Trigonal CsRb2At3 from first principles

CsRb2At3 was built from CsK2At3 (P-3m1; itself a constructed crystal) by replacing K by Rb.

Method
r2SCAN: meta-GGA DFT (our DFT code), gave the structure
HSE06: hybrid DFT (our DFT code), at the r2SCAN geometry
PBEsol: plane-wave DFT (VASP), relaxed for itself

Computing times, on virtual CPUs of a shared AMD EPYC server
Method | k-points | One run
r2SCAN (our DFT code) | 5×5×2 | 50 s on 1 CPU
PBEsol (VASP) | 5×5×2 | not given
rSCAN (VASP) | 5×5×2 | not given
MS0 (VASP) | 5×5×2 | not given
HSE06 (our DFT code) | 3×3×1 | 30 s on 2 CPUs
DSH (our DFT code) | 3×3×1 | 59 s on 2 CPUs
HSE06+BSE (VASP) | 5×5×2 | not given
One run is the wall time to compute the 6-atom cell from scratch, at fixed geometry with those k-points, plus any analysis of its bands, orbitals and charges, which differs between methods. One run of DSH (our DFT code) leaves out the run for its permittivity. The time of a method with +BSE in its name includes its semilocal bands and screening, but not the run whose gap it borrows.

Spin-orbit coupling splits the 6p bands of At by 2 eV or more, so the gaps, masses and densities of states of a method without it are rough.

Properties
Band gap (eV): r2SCAN gives 3.61, HSE06 gives 3.93, PBEsol gives 2.99
Formation energy (eV/atom): r2SCAN gives −1.778, PBEsol gives −1.468
Volume per atom (Å³): r2SCAN gives 57.14, PBEsol gives 54.41
Mean static permittivity: r2SCAN gives 5.1, PBEsol gives 5.6
Bulk modulus (GPa): PBEsol gives 10
Harmonic-mean electron mass (m_e): r2SCAN gives 0.298, PBEsol gives 0.272

In r2SCAN the gap is direct; the valence edge is mainly At p; the conduction edge is mainly Rb s and Cs s. The hybrid DSH in our DFT code disagrees on the band gap, giving 5.49 eV. The machine-learned potential PET-MAD-S 1.6 has no result, as its cell changes shape by over a third as it relaxes. Excitons were added by the Bethe-Salpeter equation (HSE06+BSE, in VASP), on PBEsol bands moved rigidly to the gap of HSE06. The equation's k-mesh and limited bands can put its refractive index 5% off, or 10% near the absorption edge. HSE06's gap is often 1 to 3 eV too narrow in a wide-gap crystal, and about 1 eV in a thin film, which puts the excitons too low by as much, and an index up to 15% too high. In HSE06+BSE, the mean refractive index at 589 nm is 2.05.

Stability
At 0 K, r2SCAN finds no imaginary vibration at the zone centre.

Structure
data_CsRb2At3
_symmetry_space_group_name_H-M 'P-3m1'
_symmetry_Int_Tables_number 164
_cell_length_a 5.441
_cell_length_b 5.441
_cell_length_c 13.371
_cell_angle_alpha 90
_cell_angle_beta 90
_cell_angle_gamma 120
loop_
_atom_site_label
_atom_site_fract_x
_atom_site_fract_y
_atom_site_fract_z
Rb1 0.3333 0.6667 0.3394
Cs1 0 0 0
At1 0 0 0.5
At2 0.6667 0.3333 0.1791

Cs has 6 At at 3.95 Å; Rb has 6 At at 3.80 to 3.81 Å.